Relaxed point defects in Ge2As2Se5 (P-3m1)

Each is one defect in a periodic cell, named by the atoms that it adds and removes. Nearby atoms may have rearranged, and its site needn't be the most stable one. Unless it was free, the lattice is the bulk crystal's, which may come from another functional.

Cd in place of one As atom (As13CdGe14Se35, charge -1), relaxed in r2SCAN+rVV10:
63
Lattice="7.698 6.6667 0 -1.9245 10 0 0 0 15.819" pbc="T T T"
Ge -0.002 2.21 1.685
Ge 1.943 5.553 1.666
Ge 5.79 5.557 1.692
Ge 0 8.89 1.695
Ge 3.908 8.881 1.714
Ge 1.899 12.165 1.676
Ge 5.75 12.252 1.697
Se 3.851 11.084 3.239
Se 0.011 4.422 3.275
Se 3.856 4.437 3.278
Se 1.929 7.746 3.268
Se 5.812 7.745 3.269
Se -0.001 11.076 3.279
Se 5.762 14.443 3.272
As 1.867 3.317 5.039
As 3.85 6.583 5.054
As 0.046 6.692 5.088
As 1.972 9.957 5.077
As 5.815 10.043 5.081
As 3.805 13.328 5.079
Cd 5.779 16.626 5.245
Se 1.978 5.54 6.439
Se 3.898 8.869 6.444
Se 1.925 12.164 6.445
Se 0.009 2.381 6.482
Se 5.633 5.414 6.513
Se 0.184 8.783 6.5
Se 5.807 12.224 6.466
Se 5.738 7.779 9.331
Se -0.04 11.128 9.343
Se 5.734 14.473 9.328
Se -0.028 4.501 9.378
Se 3.785 4.451 9.375
Se 1.915 7.768 9.369
Se 3.821 11.129 9.357
As 0.004 0.034 10.744
As 1.92 3.381 10.783
As 0.012 6.704 10.752
As 3.858 6.689 10.756
As 1.919 10.035 10.768
As 5.763 10.04 10.776
As 3.863 13.37 10.767
Se -0.019 2.229 12.506
Se 5.773 5.548 12.502
Se 1.914 5.558 12.507
Se 0.003 8.91 12.505
Se 3.849 8.899 12.502
Se 1.926 12.228 12.496
Se 5.767 12.222 12.5
Ge -0.001 4.453 14.148
Ge 3.855 4.474 14.139
Ge 5.777 7.811 14.123
Ge -0.002 11.128 14.135
Ge 3.847 11.134 14.144
Ge 1.908 7.793 14.157
Ge 5.759 14.469 14.151
Se 1.92 3.33 15.784
Se -0.006 6.663 15.787
Se 3.839 6.653 15.785
Se -1.919 9.985 15.798
Se 1.912 9.999 15.796
Se 5.763 9.971 15.791
Se 3.861 13.325 15.778

Cd in place of one As atom (As13CdGe14Se35, charge +1), relaxed in r2SCAN+rVV10:
63
Lattice="7.698 6.6667 0 -1.9245 10 0 0 0 15.819" pbc="T T T"
Se 1.836 3.256 0.013
Se 3.75 6.645 0.039
Se 5.676 16.577 0.017
Ge 5.854 5.518 1.581
Ge 3.946 8.855 1.555
Ge 0.082 8.974 1.582
Ge 5.877 12.138 1.636
Ge 1.956 12.288 1.595
Ge 0.092 2.262 1.654
Ge 1.913 5.545 1.768
Se 5.669 7.725 3.24
Se -0.031 11.047 3.159
Se -0.056 4.332 3.265
Se 3.783 4.382 3.349
Se 1.861 7.668 3.344
Se 5.727 14.266 3.27
Se 3.806 11.157 3.418
As 4.003 6.921 4.94
Cd -1.582 9.765 4.883
As 4.163 13.128 4.919
As 2.193 3.406 5.025
As 0.286 6.599 5.133
As 5.769 9.94 5.136
As 1.883 10.057 5.183
Se 2.001 5.379 6.523
Se 3.756 8.949 6.452
Se 5.764 12.052 6.493
Se 5.961 6.34 6.607
Se 0.207 8.662 6.568
Se 1.796 12.128 6.553
Se 7.21 8.445 6.679
Se -0.111 4.387 9.294
Se 3.811 4.461 9.327
Se 3.752 11.124 9.333
Se 5.698 14.442 9.29
Se 1.86 7.78 9.389
Se -0.088 11.113 9.361
Se 5.578 7.88 9.488
As 2.024 3.451 10.702
As 0.01 6.801 10.678
As 1.984 10.116 10.708
As 5.846 10.098 10.737
As 3.908 13.468 10.66
As 0.121 0.145 10.842
As 3.889 6.852 10.872
Se -0.042 2.191 12.513
Se 5.703 5.544 12.545
Se -0.076 8.873 12.479
Se 1.864 12.231 12.516
Se 1.832 5.535 12.559
Se 3.764 8.887 12.576
Se 5.705 12.243 12.574
Ge 3.908 4.492 14.052
Ge 0.026 4.563 14.09
Ge 5.817 7.806 14.1
Ge 0.054 11.205 14.085
Ge 3.935 11.219 14.093
Ge 5.827 14.479 14.123
Ge 1.976 7.808 14.157
Se -0.095 6.569 15.794
Se 5.667 9.897 15.81
Se 1.816 9.951 15.81
Se 3.766 13.317 15.798
